Relaxed structures from a DFT study of interstitial H in amorphous In-Zn oxide (In:Zn = 2:1)

They can include metastable forms and reference structures, such as a clean host or a free molecule. Learned potentials proposed many of the starting structures, and made any amorphous part.

A periodic cell (HIn48O96Zn24, charge +1), relaxed in HSE06:
169
Lattice="13.0123 0 0 0 13.0123 0 0 0 13.0123" pbc="T T T"
O 6.057 9.07 0.055
O 3.712 1.421 0.56
In 2.948 12.382 0.632
O 10.737 6.562 0.682
In 4.183 9.376 0.84
In 9.247 2.822 0.881
Zn 5.796 4.853 0.948
O 7.812 11.169 0.936
O 2.706 7.949 0.952
O 0.896 5.617 1.087
O 7.213 6.204 1.094
Zn 7.333 0.175 1.167
Zn 9.763 11.086 1.171
Zn 1.214 9.326 1.413
O 0.21 12.115 1.411
In 12.191 1.024 1.537
O 0.925 2.324 1.499
O 11.213 2.925 1.659
O 4.041 5.626 1.7
In 7.542 9.104 1.667
O 2.804 10.592 1.822
O 10.502 12.706 2.133
In 12.972 4.111 2.21
O 8.237 1.45 2.297
O 10.795 9.831 2.298
O 5.679 12.828 2.315
O 5.622 3.289 2.378
H 5.352 7.548 2.387
In 11.18 7.538 2.405
In 4.53 1.473 2.527
O 8.694 4.076 2.528
In 2.201 6.757 2.649
O 0.355 7.979 2.584
O 5.34 8.503 2.572
O 2.772 0.203 2.716
O 8.892 7.901 2.835
In 8.051 5.994 3.033
In 12.063 11.48 3.012
Zn 7.31 2.811 3.293
O 11.539 5.416 3.334
Zn 10.457 3.796 3.413
Zn 9.486 0.636 3.577
In 4.48 4.588 3.586
O 12.601 0.618 3.722
O 7.538 10.25 3.652
Zn 6.058 11.634 3.688
In 1.535 1.517 3.835
In 2.663 11.464 3.805
O 6.192 5.823 3.91
O 0.484 3.296 4.047
O 0.813 10.567 3.976
O 2.594 5.335 4.084
In 9.688 9.544 4.102
O 3.715 2.436 4.246
O 2.65 7.971 4.408
Zn 4.507 8.727 4.365
O 11.222 8.069 4.463
O 10.165 2.32 4.63
In 0.457 8.395 4.642
O 4.387 10.655 4.586
O 11.257 10.99 4.869
O 8.852 5.658 5.019
O 8.801 12.64 5.096
O 6.978 2.553 5.166
Zn 0.959 4.674 5.21
Zn 11.868 1.583 5.368
O 1.807 12.984 5.388
In 11.001 6.264 5.509
Zn 7.506 10.877 5.593
O 6.089 12.436 5.597
O 0.146 6.503 5.684
In 0.145 11.501 5.809
O 4.775 4.715 5.92
In 6.668 5.936 5.936
In 3.311 6.422 5.912
O 5.129 7.586 5.884
In 4.918 2.618 5.975
In 8.981 3.678 5.996
O 9.088 9.823 6.053
In 7.547 0.764 6.387
O 10.896 4.435 6.447
O 0.536 9.415 6.411
Zn 4.92 11.254 6.503
In 10.1 11.78 6.528
O 0.156 2.373 6.718
O 11.85 12.973 6.739
O 2.022 4.989 6.771
O 7.542 4.624 7.313
O 6.693 10.25 7.321
In 1.451 0.801 7.356
O 8.816 2.154 7.36
O 3.214 2.018 7.539
O 7.444 7.337 7.528
O 10.797 7.461 7.455
O 5.912 1.739 7.568
Zn 0.899 6.537 7.554
Zn 12.046 8.974 7.565
O 2.687 7.533 7.67
In 5.574 8.564 7.683
In 9.092 8.624 7.698
O 1.092 11.594 7.71
O 4.045 10.182 7.791
In 12.023 3.607 7.897
In 2.013 9.605 7.932
O 8.575 12.5 7.888
Zn 2.836 3.834 7.973
O 11.045 10.533 7.991
Zn 7.145 3.027 8.462
O 13.005 5.233 8.757
In 12.219 12.014 8.816
Zn 9.469 1.275 8.921
O 0.256 8.098 8.86
In 4.549 0.999 9.005
In 7.777 5.901 9.091
In 7.505 11.14 9.107
O 0.479 0.738 9.244
O 5.22 7.434 9.304
O 3.178 12.501 9.352
O 3.029 4.95 9.505
O 9.793 5.597 9.473
In 11.53 6.716 9.496
O 8.743 9.441 9.528
O 11.007 2.9 9.563
O 5.873 12.473 9.593
O 6.498 4.402 9.831
In 3.214 7.147 9.755
O 10.754 0.173 9.89
O 7.94 2.029 10.018
O 2.616 9.307 10.004
In 4.19 10.847 10.027
Zn 1.639 12.616 10.395
O 6.003 9.919 10.469
O 0.203 11.143 10.477
O 4.378 2.249 10.595
In 1.091 4.815 10.619
In 12.23 1.627 10.651
Zn 7.106 0.542 10.825
Zn 10.422 4.325 10.804
In 0.562 8.901 10.847
In 4.626 4.347 10.86
O 11.463 8.284 10.875
O 7.756 6.826 10.993
O 8.156 11.782 11.05
O 0.686 2.89 11.226
O 12.094 5.358 11.235
O 1.62 6.839 11.211
In 6.063 7.903 11.227
Zn 7.561 3.49 11.319
In 9.783 9.378 11.331
O 4.486 6.49 11.618
In 9.84 12.863 11.763
O 2.799 4.2 12.137
O 1.627 0.128 12.244
Zn 5.155 1.806 12.342
O 9.113 4.289 12.279
In 6.444 11.104 12.26
O 11.776 0.623 12.438
O 4.169 11.05 12.416
O 10.635 11.022 12.379
O 6.205 0.197 12.518
O 5.947 3.626 12.466
In 12.746 11.594 12.49
O 8.743 1.301 12.637
In 2 2.31 12.709
O 0.49 9.663 12.746
In 8.81 6.456 12.781
In 2.874 6.106 12.929
Zn 12.389 6.119 12.918
O 8.786 8.595 12.949

A periodic cell (HIn48O96Zn24, charge +1), relaxed in r2SCAN:
169
Lattice="13.0123 0 0 0 13.0123 0 0 0 13.0123" pbc="T T T"
O 3.731 1.391 0.606
O 10.773 6.479 0.683
In 2.921 12.349 0.65
In 9.233 2.764 0.909
O 2.749 7.93 0.947
In 4.238 9.369 0.878
O 7.775 11.093 0.937
Zn 5.811 4.839 0.994
O 0.9 5.595 1.076
O 7.268 6.179 1.088
Zn 7.316 0.089 1.195
Zn 9.723 11.008 1.187
Zn 1.245 9.314 1.411
O 0.234 12.102 1.402
O 0.94 2.308 1.534
In 12.183 0.997 1.555
In 7.506 8.965 1.609
O 11.207 2.893 1.682
O 4.035 5.534 1.7
O 2.776 10.562 1.847
In 12.956 4.108 2.213
O 10.458 12.646 2.162
O 8.197 1.363 2.327
O 10.845 9.787 2.273
O 5.66 12.651 2.313
O 5.641 3.212 2.43
In 11.207 7.563 2.355
In 4.567 1.338 2.583
O 8.704 3.966 2.589
In 2.217 6.727 2.62
O 0.378 7.952 2.565
O 5.473 9.084 2.596
O 2.753 0.162 2.721
O 8.944 7.864 2.82
In 8.223 5.927 2.971
In 12.073 11.444 2.992
Zn 5.95 11.05 3.239
H 5.823 6.79 3.302
Zn 7.309 2.709 3.354
O 11.44 5.376 3.365
Zn 10.501 3.658 3.477
Zn 9.398 0.514 3.629
In 4.357 4.424 3.573
O 7.712 10.245 3.634
O 12.594 0.573 3.729
O 6.168 5.98 3.712
In 1.519 1.512 3.821
In 2.669 11.451 3.855
O 0.799 10.533 3.982
O 0.389 3.272 4.073
O 2.52 5.298 4.066
In 9.726 9.512 4.111
O 3.626 2.397 4.212
Zn 4.506 8.789 4.308
O 2.708 7.962 4.371
O 11.258 8.049 4.46
In 0.487 8.365 4.63
O 10.134 2.183 4.654
O 4.439 10.726 4.673
O 11.187 11.033 4.855
O 8.715 5.647 5.023
O 7.034 2.602 5.23
Zn 0.96 4.617 5.232
O 8.547 12.602 5.173
Zn 11.86 1.529 5.38
O 1.778 12.944 5.394
In 11.033 6.224 5.48
Zn 7.481 10.848 5.457
O 4.865 4.676 5.718
O 0.178 6.461 5.675
O 5.183 7.604 5.8
In 0.096 11.493 5.804
O 5.447 0.207 5.922
In 6.69 5.975 5.933
In 3.366 6.393 5.866
In 4.883 2.359 5.974
In 8.916 3.636 5.99
O 9.062 9.819 6.062
O 10.862 4.382 6.388
O 0.534 9.396 6.397
In 7.415 0.795 6.549
Zn 4.833 11.536 6.517
In 10.013 11.778 6.545
O 0.161 2.318 6.703
O 2.086 4.957 6.745
O 11.774 12.944 6.768
O 6.578 10.516 7.131
In 1.478 0.744 7.387
O 8.811 2.17 7.425
O 7.567 4.707 7.356
O 10.845 7.406 7.426
O 3.199 1.997 7.53
Zn 0.939 6.496 7.537
O 7.46 7.458 7.486
O 2.712 7.524 7.607
In 5.592 8.693 7.587
Zn 12.084 8.938 7.57
In 9.2 8.642 7.712
O 1.044 11.566 7.717
O 5.912 2.026 7.786
O 4.039 10.246 7.755
In 11.998 3.555 7.865
In 2.031 9.6 7.899
Zn 2.848 3.795 7.975
O 11.007 10.462 7.986
O 8.561 12.545 7.956
Zn 7.229 3.151 8.566
O 0.014 5.175 8.715
O 0.285 8.04 8.842
In 12.181 11.981 8.825
In 4.556 1.051 9.035
Zn 9.488 1.296 8.97
In 7.788 5.994 9.074
In 7.455 11.163 9.091
O 5.247 7.452 9.181
O 0.453 0.719 9.254
O 3.137 12.546 9.293
O 3.048 4.933 9.479
O 9.799 5.568 9.467
In 11.555 6.674 9.476
O 8.682 9.456 9.505
O 10.993 2.872 9.562
O 5.862 12.519 9.632
In 3.238 7.135 9.701
O 10.742 0.142 9.919
O 6.549 4.491 9.929
O 2.619 9.292 9.979
In 4.149 10.88 10.005
O 7.982 2.057 10.095
O 5.985 9.939 10.361
Zn 1.631 12.616 10.401
O 0.209 11.113 10.476
In 1.107 4.781 10.599
In 12.224 1.606 10.68
O 4.305 2.237 10.687
Zn 10.411 4.291 10.798
O 11.442 8.285 10.821
In 0.569 8.867 10.839
Zn 7.119 0.571 10.873
In 4.639 4.33 10.87
O 7.837 6.941 10.955
In 6.053 7.908 11.123
O 8.14 11.758 11.057
O 12.096 5.335 11.207
O 1.624 6.824 11.188
O 0.671 2.877 11.274
In 9.748 9.369 11.301
Zn 7.572 3.512 11.376
O 4.493 6.484 11.546
In 9.825 12.824 11.797
O 2.799 4.202 12.127
O 1.621 0.119 12.24
In 6.42 11.075 12.234
O 9.145 4.27 12.306
Zn 5.173 1.793 12.395
O 4.157 11.028 12.399
O 10.626 10.979 12.398
O 6.198 0.172 12.543
O 11.756 0.596 12.468
O 5.959 3.611 12.517
In 12.735 11.551 12.492
O 8.704 1.252 12.673
In 2.035 2.295 12.724
In 8.86 6.438 12.733
O 0.465 9.604 12.758
In 2.898 6.112 12.899
Zn 12.423 6.074 12.893
O 8.871 8.567 12.99
O 6.061 8.997 12.951

A periodic cell (HIn48O96Zn24, charge +1), relaxed in HSE06:
169
Lattice="13.0123 0 0 0 13.0123 0 0 0 13.0123" pbc="T T T"
O 3.721 1.395 0.601
In 2.959 12.349 0.629
O 10.764 6.512 0.69
In 9.232 2.766 0.905
In 4.242 9.367 0.885
O 7.765 11.081 0.942
Zn 5.799 4.839 0.997
O 2.763 7.919 0.953
O 0.888 5.585 1.101
O 7.267 6.177 1.091
Zn 7.311 0.1 1.186
Zn 9.725 11.02 1.188
Zn 1.251 9.302 1.39
O 0.176 12.09 1.404
In 12.162 0.987 1.541
O 0.909 2.3 1.512
In 7.506 8.968 1.599
O 11.199 2.888 1.678
O 4.015 5.523 1.702
O 2.774 10.572 1.827
In 12.948 4.09 2.218
O 10.447 12.647 2.174
O 8.195 1.377 2.321
O 10.83 9.789 2.293
O 5.658 12.675 2.321
O 5.626 3.211 2.438
In 11.202 7.573 2.364
In 4.554 1.345 2.574
O 8.693 3.985 2.566
In 2.215 6.719 2.617
O 0.381 7.955 2.573
O 5.477 9.097 2.591
O 2.746 0.164 2.71
O 8.924 7.865 2.818
In 8.196 5.934 2.976
In 12.052 11.455 3.01
Zn 5.955 11.059 3.23
Zn 7.306 2.722 3.349
H 5.802 6.781 3.287
O 11.449 5.365 3.376
Zn 10.473 3.669 3.461
Zn 9.385 0.53 3.634
In 4.359 4.42 3.584
O 12.577 0.591 3.71
O 6.146 5.981 3.704
O 7.712 10.249 3.655
In 1.504 1.493 3.802
In 2.654 11.453 3.827
O 0.796 10.545 3.989
O 0.444 3.273 4.056
O 2.546 5.316 4.071
In 9.718 9.505 4.117
O 3.644 2.383 4.217
Zn 4.502 8.796 4.308
O 2.708 7.956 4.364
O 11.249 8.036 4.455
In 0.497 8.368 4.628
O 10.122 2.211 4.663
O 4.412 10.736 4.657
O 11.197 11.019 4.866
O 8.667 5.625 5.016
O 7.033 2.589 5.23
Zn 0.988 4.622 5.224
O 8.572 12.603 5.192
Zn 11.846 1.527 5.376
O 1.747 12.963 5.381
In 11.057 6.221 5.476
Zn 7.513 10.851 5.482
O 4.868 4.676 5.716
O 0.184 6.467 5.67
O 5.184 7.595 5.809
In 0.103 11.479 5.814
O 5.48 0.187 5.937
In 6.678 5.953 5.94
In 3.369 6.397 5.866
In 4.896 2.324 5.96
In 8.9 3.638 6.001
O 9.088 9.805 6.075
O 10.827 4.415 6.413
O 0.549 9.389 6.396
Zn 4.849 11.51 6.505
In 7.429 0.788 6.557
In 10.033 11.772 6.554
O 0.116 2.347 6.716
O 2.103 4.962 6.746
O 11.794 12.94 6.752
O 6.589 10.481 7.144
In 1.432 0.777 7.354
O 8.797 2.168 7.425
O 7.565 4.706 7.367
O 10.84 7.416 7.43
O 3.178 1.974 7.533
Zn 0.945 6.492 7.537
O 7.451 7.438 7.515
O 2.711 7.52 7.611
In 5.592 8.677 7.588
Zn 12.084 8.941 7.569
In 9.181 8.618 7.71
O 1.066 11.572 7.708
O 5.886 2.023 7.779
O 4.044 10.229 7.752
In 11.973 3.591 7.872
In 2.041 9.598 7.895
O 8.569 12.529 7.946
Zn 2.861 3.79 7.971
O 11.047 10.49 7.977
Zn 7.196 3.143 8.569
O 0.011 5.183 8.723
O 0.282 8.043 8.849
In 12.202 11.988 8.823
In 4.548 1.031 9.028
Zn 9.484 1.317 8.979
In 7.806 5.975 9.087
In 7.473 11.158 9.092
O 0.464 0.712 9.245
O 5.217 7.501 9.207
O 3.175 12.516 9.363
O 3.045 4.927 9.486
O 9.814 5.594 9.486
In 11.569 6.686 9.485
O 8.723 9.471 9.496
O 11.01 2.884 9.571
O 5.886 12.517 9.589
In 3.229 7.13 9.705
O 10.755 0.155 9.905
O 6.541 4.5 9.927
O 2.614 9.293 9.969
In 4.174 10.846 9.992
O 7.975 2.064 10.102
O 6.002 9.946 10.384
Zn 1.632 12.609 10.406
O 0.2 11.122 10.482
In 1.114 4.781 10.605
In 12.238 1.605 10.664
O 4.344 2.242 10.657
Zn 7.114 0.554 10.846
Zn 10.43 4.31 10.81
O 11.452 8.293 10.819
In 0.573 8.879 10.828
In 4.635 4.327 10.871
O 7.818 6.925 10.961
In 6.049 7.902 11.134
O 8.145 11.764 11.055
O 0.689 2.867 11.249
O 12.118 5.345 11.217
O 1.639 6.82 11.188
In 9.763 9.365 11.304
Zn 7.563 3.523 11.377
O 4.492 6.473 11.547
In 9.835 12.829 11.771
O 2.79 4.194 12.133
In 6.43 11.076 12.238
O 1.633 0.11 12.256
O 9.144 4.278 12.31
O 11.767 0.594 12.445
Zn 5.162 1.794 12.385
O 4.185 11.02 12.423
O 10.616 10.988 12.392
O 6.204 0.175 12.529
O 5.948 3.617 12.514
In 12.728 11.546 12.493
O 8.743 1.242 12.684
In 2.015 2.29 12.73
In 8.845 6.442 12.743
O 0.47 9.607 12.74
In 2.906 6.104 12.898
Zn 12.413 6.081 12.91
O 8.859 8.566 12.97
O 6.055 8.987 12.954

A periodic cell (HIn48O96Zn24, charge -1), relaxed in r2SCAN:
169
Lattice="13.0123 0 0 0 13.0123 0 0 0 13.0123" pbc="T T T"
O 3.761 1.454 0.634
O 10.741 6.521 0.628
In 3.02 12.395 0.642
In 4.24 9.376 0.83
In 9.212 2.821 0.925
O 0.905 5.614 0.908
O 2.733 7.973 0.872
Zn 5.804 4.922 0.986
O 7.761 11.102 0.957
Zn 7.344 0.131 1.208
O 7.161 6.357 1.188
Zn 9.694 11.036 1.232
Zn 1.243 9.379 1.4
O 0.197 12.149 1.429
In 12.14 1.064 1.605
O 0.975 2.32 1.607
O 4.024 5.602 1.649
In 7.485 8.912 1.592
O 11.195 2.967 1.692
O 2.791 10.592 1.8
O 10.425 12.698 2.18
In 0.133 4.157 2.322
O 10.834 9.814 2.281
O 5.643 12.636 2.267
O 8.136 1.459 2.358
O 5.559 3.261 2.416
In 11.205 7.49 2.371
O 8.562 4.15 2.456
In 2.144 6.76 2.516
O 0.372 8.01 2.522
O 5.487 9.161 2.526
In 4.613 1.333 2.622
O 2.79 0.161 2.718
O 8.986 7.857 2.8
In 12.044 11.469 3.004
O 11.727 5.458 3.248
In 7.923 6.065 3.205
Zn 5.979 11.07 3.234
Zn 7.272 2.87 3.369
Zn 10.382 3.99 3.383
In 4.016 4.341 3.39
O 1.99 4.96 3.489
Zn 9.416 0.662 3.625
O 7.706 10.232 3.665
O 12.586 0.543 3.755
In 1.524 1.456 3.839
In 2.685 11.433 3.825
O 0.812 10.535 3.949
In 9.735 9.482 4.109
O 0.262 3.124 4.232
Zn 4.612 8.756 4.22
O 3.592 2.363 4.252
O 2.744 7.863 4.272
O 11.3 8.052 4.468
O 10.149 2.341 4.559
In 0.48 8.399 4.592
O 4.423 10.681 4.638
O 9.354 5.394 4.743
O 4.854 5.402 4.946
O 11.241 10.993 4.879
O 8.643 12.616 5.139
Zn 11.944 1.866 5.229
O 7.007 2.559 5.226
Zn 0.971 4.604 5.208
O 1.822 12.905 5.401
In 11.162 6.204 5.523
Zn 7.514 10.87 5.467
O 5.539 0.065 5.696
In 6.831 6.298 5.735
O 0.262 6.502 5.672
In 0.132 11.528 5.799
In 3.437 6.623 5.884
O 5.236 7.873 5.868
In 4.868 2.05 6.025
In 9.033 3.68 5.99
O 9.088 9.833 6.064
H 4.931 4.521 6.258
O 0.624 9.422 6.368
In 7.515 0.785 6.486
O 11.031 4.346 6.48
Zn 4.847 11.493 6.463
In 10.073 11.781 6.525
O 2.24 5.016 6.573
O 0.204 2.272 6.772
O 11.82 12.896 6.852
O 4.904 3.91 7.037
O 7.602 4.868 7.148
O 6.629 10.622 7.168
In 1.476 0.713 7.442
O 8.779 2.26 7.434
O 10.908 7.428 7.425
Zn 1.021 6.462 7.521
O 7.556 7.58 7.518
Zn 12.174 8.944 7.529
O 3.208 1.862 7.602
O 2.721 7.573 7.632
In 5.696 8.8 7.698
O 6.049 1.62 7.825
Zn 3.112 3.851 7.827
In 9.319 8.741 7.775
O 4.07 10.294 7.784
O 1.054 11.564 7.755
In 2.063 9.648 7.933
In 12.089 3.5 7.959
O 11.016 10.402 8.003
O 8.645 12.569 7.95
Zn 7.013 3.214 8.309
O 0.099 5.183 8.695
O 0.33 8.061 8.839
In 12.15 11.99 8.844
Zn 9.446 1.363 8.989
In 7.805 6.004 8.99
In 4.556 0.993 9.122
In 7.501 11.237 9.117
O 5.279 7.424 9.158
O 0.439 0.722 9.316
O 3.034 4.94 9.443
O 9.814 5.598 9.411
In 11.597 6.676 9.441
O 3.126 12.511 9.387
O 10.986 2.885 9.612
O 8.714 9.505 9.568
In 3.266 7.138 9.698
O 6.532 4.473 9.77
O 5.848 12.461 9.786
O 10.719 0.171 9.942
O 2.648 9.299 10.008
O 7.947 2.084 10.078
In 4.182 10.871 10.053
O 6.023 9.894 10.305
O 0.177 11.129 10.499
Zn 1.602 12.61 10.45
In 1.141 4.77 10.579
In 12.21 1.621 10.725
O 4.378 2.257 10.709
Zn 10.378 4.347 10.785
In 4.648 4.356 10.809
O 11.472 8.286 10.802
In 0.582 8.873 10.841
Zn 7.125 0.636 10.928
O 7.801 6.803 10.97
O 12.097 5.334 11.143
O 1.637 6.834 11.138
In 6.094 7.894 11.106
O 8.148 11.808 11.087
O 0.652 2.899 11.332
Zn 7.569 3.579 11.262
In 9.803 9.365 11.343
O 4.499 6.492 11.525
In 9.834 12.845 11.826
O 2.833 4.191 12.1
In 6.444 11.107 12.224
O 1.652 0.146 12.286
O 9.111 4.295 12.287
O 10.623 10.996 12.438
O 4.196 11.053 12.38
O 11.761 0.617 12.506
Zn 5.223 1.894 12.451
O 5.993 3.724 12.481
In 12.731 11.58 12.527
O 6.192 0.222 12.583
O 8.716 1.252 12.729
O 0.463 9.636 12.747
In 2.036 2.319 12.762
In 2.868 6.124 12.846
In 8.794 6.419 12.814
Zn 12.365 6.021 12.865
O 6.059 9.023 12.899
O 8.816 8.557 12.95

A periodic cell (HIn48O96Zn24, charge -1), relaxed in HSE06:
169
Lattice="13.0123 0 0 0 13.0123 0 0 0 13.0123" pbc="T T T"
O 3.747 1.448 0.62
O 10.735 6.559 0.628
In 3.025 12.391 0.624
In 4.243 9.378 0.841
In 9.216 2.82 0.937
O 0.91 5.616 0.909
O 2.749 7.963 0.88
Zn 5.805 4.925 0.986
O 7.75 11.081 0.964
Zn 7.35 0.154 1.19
O 7.176 6.353 1.203
Zn 9.694 11.05 1.24
Zn 1.245 9.364 1.38
O 0.153 12.135 1.423
In 12.128 1.055 1.59
O 0.958 2.323 1.583
O 4.017 5.59 1.645
In 7.483 8.897 1.574
O 11.193 2.953 1.686
O 2.786 10.597 1.786
O 10.422 12.701 2.196
In 0.143 4.149 2.313
O 10.826 9.824 2.301
O 5.66 12.67 2.281
O 8.141 1.471 2.363
O 5.544 3.257 2.423
In 11.201 7.482 2.386
O 8.559 4.158 2.453
In 2.136 6.76 2.51
O 0.372 8.013 2.531
O 5.495 9.171 2.524
In 4.596 1.338 2.6
O 2.783 0.155 2.705
O 8.975 7.868 2.8
In 12.032 11.482 3.02
O 11.752 5.452 3.215
In 7.939 6.07 3.223
Zn 5.998 11.079 3.212
Zn 7.266 2.874 3.369
Zn 10.385 4.007 3.377
In 4.011 4.339 3.387
O 1.996 4.965 3.473
Zn 9.412 0.678 3.637
O 12.585 0.563 3.727
O 7.709 10.247 3.694
In 1.522 1.441 3.824
In 2.67 11.433 3.805
O 0.81 10.54 3.96
In 9.728 9.486 4.108
O 3.6 2.349 4.238
O 0.298 3.121 4.222
Zn 4.607 8.766 4.222
O 2.735 7.853 4.269
O 11.29 8.044 4.464
O 10.152 2.365 4.569
In 0.469 8.401 4.593
O 4.4 10.691 4.625
O 9.395 5.383 4.729
O 4.818 5.408 4.94
O 11.252 10.993 4.89
Zn 11.956 1.898 5.198
O 7.012 2.549 5.23
Zn 0.974 4.632 5.186
O 8.666 12.634 5.171
O 1.794 12.912 5.39
Zn 7.545 10.891 5.493
In 11.148 6.221 5.554
O 5.566 0.053 5.729
In 6.804 6.278 5.722
O 0.241 6.51 5.673
In 0.141 11.505 5.813
In 3.42 6.632 5.881
O 5.227 7.86 5.872
In 4.875 2.025 6.016
In 9.036 3.689 5.992
O 9.115 9.831 6.069
H 4.883 4.502 6.213
O 0.63 9.408 6.373
In 7.523 0.795 6.504
O 11.011 4.376 6.517
Zn 4.861 11.467 6.455
In 10.09 11.78 6.538
O 2.231 5.029 6.57
O 0.162 2.283 6.786
O 11.846 12.865 6.865
O 4.875 3.889 6.984
O 7.605 4.879 7.142
O 6.643 10.589 7.185
In 1.437 0.727 7.417
O 8.777 2.272 7.438
O 10.895 7.44 7.442
Zn 1.015 6.458 7.524
O 7.554 7.571 7.543
Zn 12.174 8.946 7.545
O 3.19 1.834 7.596
O 2.715 7.57 7.636
In 5.699 8.783 7.687
O 6.039 1.631 7.826
Zn 3.107 3.844 7.813
In 9.305 8.742 7.776
O 4.08 10.277 7.787
O 1.08 11.558 7.753
In 2.08 9.647 7.929
O 8.645 12.56 7.948
In 12.075 3.521 7.971
O 11.027 10.411 8.011
Zn 7.013 3.216 8.308
O 0.095 5.182 8.71
In 12.161 11.985 8.845
O 0.32 8.05 8.852
Zn 9.446 1.377 8.997
In 7.823 5.996 8.995
In 4.547 0.979 9.107
In 7.512 11.231 9.121
O 5.25 7.478 9.184
O 0.447 0.706 9.308
O 3.036 4.935 9.441
O 9.823 5.618 9.44
O 3.158 12.489 9.446
In 11.604 6.682 9.459
O 11.009 2.889 9.628
O 8.74 9.518 9.569
In 3.257 7.135 9.7
O 5.859 12.456 9.74
O 6.535 4.482 9.76
O 10.729 0.176 9.935
O 2.641 9.301 9.997
O 7.959 2.081 10.103
In 4.205 10.849 10.05
O 6.038 9.907 10.352
O 0.163 11.13 10.505
Zn 1.601 12.594 10.45
In 1.148 4.77 10.584
In 12.228 1.608 10.713
O 4.418 2.264 10.673
In 4.647 4.355 10.802
Zn 10.398 4.354 10.801
O 11.478 8.293 10.806
In 0.586 8.879 10.831
Zn 7.105 0.613 10.891
O 7.777 6.787 10.977
O 1.651 6.83 11.138
In 6.088 7.891 11.117
O 8.145 11.815 11.086
O 12.117 5.344 11.155
O 0.669 2.888 11.302
Zn 7.561 3.585 11.266
In 9.812 9.361 11.348
O 4.495 6.479 11.52
In 9.834 12.854 11.804
O 2.827 4.183 12.096
In 6.453 11.104 12.237
O 1.654 0.142 12.291
O 9.111 4.297 12.296
Zn 5.207 1.891 12.434
O 4.214 11.049 12.403
O 10.605 11.005 12.432
O 11.766 0.611 12.486
O 5.98 3.729 12.474
In 12.71 11.568 12.527
O 6.194 0.223 12.566
O 0.468 9.638 12.728
O 8.746 1.232 12.767
In 2.02 2.314 12.757
In 2.875 6.113 12.845
In 8.786 6.417 12.817
Zn 12.36 6.04 12.878
O 8.8 8.549 12.926
O 6.046 9.006 12.909
